Relaxed surfaces of MgZrO3 (R-3)

Miller indices refer to the conventional cell with roughly a = 5.3 Å, c = 14.2 Å. A slab's termination, or an adsorbate's site, needn't be the most stable one. Unless it was free, the lattice is the bulk crystal's, which may come from another functional.

A (0001) slab (6 Mg, 18 O and 6 Zr atoms), relaxed in r2SCAN+rVV10:
30
Lattice="5.3251 0 0 -2.6625 4.6116 0 0 0 28.4705" pbc="T T F"
Mg 0 0 8.113
O 1.864 0.091 8.396
O 4.314 1.569 8.396
O 1.809 2.951 8.396
Zr 0 3.074 9.24
Zr 2.663 1.537 9.774
O 0.831 1.674 10.697
O -1.628 3.055 10.697
O 0.797 4.494 10.697
Mg 0 0 11.633
Mg 0 3.074 12.205
O -0.793 1.378 13.086
O 1.866 3.236 13.086
O -1.073 4.61 13.086
Zr 2.663 1.537 13.843
Zr 0 0 14.627
O 3.456 0.159 15.384
O 1.073 1.539 15.384
O 3.459 2.913 15.384
Mg 0 3.074 16.266
Mg 2.663 1.537 16.838
O -0.797 1.655 17.774
O 1.628 3.094 17.774
O -0.831 4.474 17.774
Zr 0 0 18.697
Zr 0 3.074 19.231
O 0.798 1.446 20.074
O -1.809 3.197 20.074
O 1.011 4.58 20.074
Mg 2.663 1.537 20.358

A (10-14) slab (8 Mg, 24 O and 8 Zr atoms), relaxed in r2SCAN+rVV10:
40
Lattice="5.3251 0 0 0 7.7324 0 0 0 26.1507" pbc="T T F"
O 1.05 6.211 7.562
O 1.91 3.369 8.421
O 3.401 7.403 8.358
Zr 2.47 5.284 8.61
Mg 2.528 1.433 8.83
Zr 5.205 6.904 8.965
Mg 0.102 3.139 9.291
O 4.441 4.912 9.279
O 0.674 1.057 9.421
O 3.741 2.162 10.28
O 1.56 5.928 10.257
O 4.522 7.072 11.129
O 0.772 3.239 11.2
Zr 5.308 1.153 11.483
Mg 5.319 5.153 11.484
Zr 2.659 2.877 11.85
Mg 2.647 6.666 11.888
O 1.855 0.84 12.178
O 3.446 4.693 12.253
O 4.236 1.907 13.038
O 1.089 5.826 13.113
O 1.879 3.039 13.898
O 3.47 6.893 13.973
Mg 2.678 1.066 14.262
Zr 2.666 4.855 14.3
Mg 0.006 2.58 14.666
Zr 0.017 6.579 14.668
O 0.803 0.661 15.022
O 4.553 4.494 14.951
O 3.765 1.805 15.893
O 1.584 5.571 15.871
O 4.651 6.676 16.73
O 0.884 2.821 16.872
Mg 5.223 4.594 16.86
Zr 0.12 0.829 17.185
Mg 2.797 6.299 17.32
Zr 2.855 2.449 17.541
O 3.415 4.364 17.729
O 1.924 0.329 17.793
O 4.275 1.522 18.588

A (01-15) slab (10 Mg, 30 O and 10 Zr atoms), relaxed in r2SCAN+rVV10:
50
Lattice="5.3251 0 0 2.6625 9.0032 0 0 0 26.7429" pbc="T T F"
O 7.719 8.514 7.384
O 0.956 3.012 7.811
Mg 5.47 4.722 8.135
Zr 5.286 1.32 8.208
O 4.512 6.44 8.448
O 3.515 1.827 8.788
Zr 2.763 7.291 8.897
O 1.699 5.502 9.062
Mg 2.578 3.568 9.229
O 0.844 0.252 9.668
O 4.533 4.251 9.881
Mg 2.707 0.785 10.335
O 6.441 8.02 10.259
Zr 5.361 6.333 10.435
O 1.81 2.728 10.893
O 3.527 6.881 11.024
Zr 5.285 3.311 11.498
O 4.261 1.568 11.623
Mg 2.695 8.784 11.585
O 6.117 5.276 12.001
O 1.9 0.374 12.299
Mg 2.674 5.866 12.666
O 3.713 4.079 12.78
Zr 2.632 2.354 12.893
O 7.19 7.782 13.218
O 6.122 2.93 13.525
Zr 5.356 8.359 13.85
O 4.274 6.634 13.963
Mg 5.314 4.846 14.077
O 3.425 1.336 14.444
O 1.871 5.437 14.742
O 1.064 0.142 15.12
Mg 5.293 1.929 15.158
Zr 2.703 7.402 15.245
O 4.46 3.832 15.718
O 6.177 7.985 15.85
Zr 2.626 4.38 16.308
Mg 2.618 0.925 16.408
O 1.547 2.693 16.484
O 3.454 6.461 16.862
O 4.482 1.457 17.075
Mg 5.41 7.145 17.514
O 6.288 5.211 17.681
Zr 5.224 3.422 17.846
O 4.473 8.885 17.955
O 3.476 4.273 18.295
Zr 5.364 0.389 18.535
Mg 2.518 5.991 18.608
O 7.031 7.7 18.932
O 5.594 2.199 19.359

A (20-25) slab (12 Mg, 36 O and 12 Zr atoms), relaxed in r2SCAN+rVV10:
60
Lattice="5.3251 0 0 -2.6625 12.1246 0 0 0 26.557" pbc="T T F"
O 0.948 0.008 7.594
O -1.011 9.234 7.811
Zr -0.298 10.92 8.344
Mg 2.606 8.762 8.547
O 3.354 0.932 8.634
O 1.653 10.401 9.013
Zr 5.123 0.257 9.126
O 1.307 7.328 9.214
O 1.893 4.327 9.505
Mg 2.5 2.407 9.57
O 0.637 1.941 10.058
O -1.179 11.151 10.137
Zr 2.558 6.031 10.193
O 3.452 8.205 10.322
Mg 0.107 3.899 10.359
O -0.788 5.667 10.566
Zr -0.014 7.681 10.747
Mg 2.632 10.044 11.089
O 3.712 2.844 11.164
O 1.81 12.001 11.295
O 0.774 9.321 11.67
Mg -0.055 11.408 11.849
O 1.566 6.384 11.864
Zr -0.027 1.524 12.059
O 0.786 3.635 12.265
O 1.846 1.061 12.662
O -1.576 10.24 12.803
Zr 2.652 3.108 12.897
O -0.789 7.314 12.883
Mg 0.007 5.392 12.98
Mg 2.656 6.732 13.577
O 3.452 4.81 13.674
Zr 0.011 9.016 13.66
O 4.238 1.885 13.754
O 0.817 11.064 13.895
O 1.876 8.489 14.292
Zr 2.69 10.6 14.498
Mg 2.717 0.716 14.708
O 1.096 5.74 14.693
O 1.888 2.803 14.887
O 0.853 0.124 15.262
O -1.05 9.281 15.393
Mg 0.031 2.081 15.468
Zr 2.676 4.443 15.81
O 3.45 6.458 15.991
O -0.789 3.919 16.235
Mg 2.555 8.226 16.198
O 3.841 0.974 16.42
Zr 0.104 6.094 16.364
O 2.025 10.184 16.499
Mg 0.162 9.717 16.987
O 0.77 7.798 17.052
O 1.355 4.796 17.343
Zr -2.461 11.867 17.431
O 1.01 1.723 17.544
O -0.692 11.192 17.923
Mg 0.056 3.362 18.01
Zr 2.96 1.204 18.213
O 3.674 2.891 18.746
O 1.714 12.117 18.963

A (0001) slab (10 Mg, 30 O and 10 Zr atoms), relaxed in r2SCAN+rVV10 with the first 20 atoms held:
50
Lattice="5.3251 0 0 -2.6625 4.6116 0 0 0 37.8476" pbc="T T F"
Zr 0 0 14.597
O 3.47 0.162 15.395
O 1.068 1.525 15.395
O 3.449 2.924 15.395
Mg 0 3.074 16.282
Mg 2.663 1.537 16.877
O -0.787 1.687 17.764
O 1.595 3.087 17.764
O -0.808 4.449 17.764
Zr 0 0 18.562
Zr 0 3.074 19.286
O 0.787 1.387 20.084
O -1.855 3.237 20.084
O 1.068 4.599 20.084
Mg 2.663 1.537 20.97
Mg 0 0 21.566
O 1.876 0.15 22.452
O 4.257 1.549 22.452
O 1.855 2.912 22.452
Zr 0 3.074 23.25
Mg 0 0 8.106
O 1.864 0.093 8.391
O 4.313 1.568 8.391
O 1.811 2.951 8.391
Zr 0 3.074 9.23
Zr 2.663 1.537 9.772
O 0.828 1.674 10.689
O -1.626 3.057 10.689
O 0.798 4.492 10.689
Mg 0 0 11.619
Mg 0 3.074 12.194
O 1.596 0.005 13.078
O 4.523 1.379 13.078
O 1.869 3.227 13.078
Zr 2.663 1.537 13.865
Zr 2.663 1.537 23.983
O 0.802 1.695 24.77
O -1.596 3.069 24.77
O 0.794 4.459 24.77
Mg 0 0 25.653
Mg 0 3.074 26.229
O 1.626 0.017 27.158
O 4.497 1.4 27.158
O 1.864 3.194 27.158
Zr 2.663 1.537 28.076
Zr 0 0 28.617
O 3.514 0.124 29.457
O 1.013 1.506 29.457
O 3.461 2.982 29.457
Mg 0 3.074 29.742
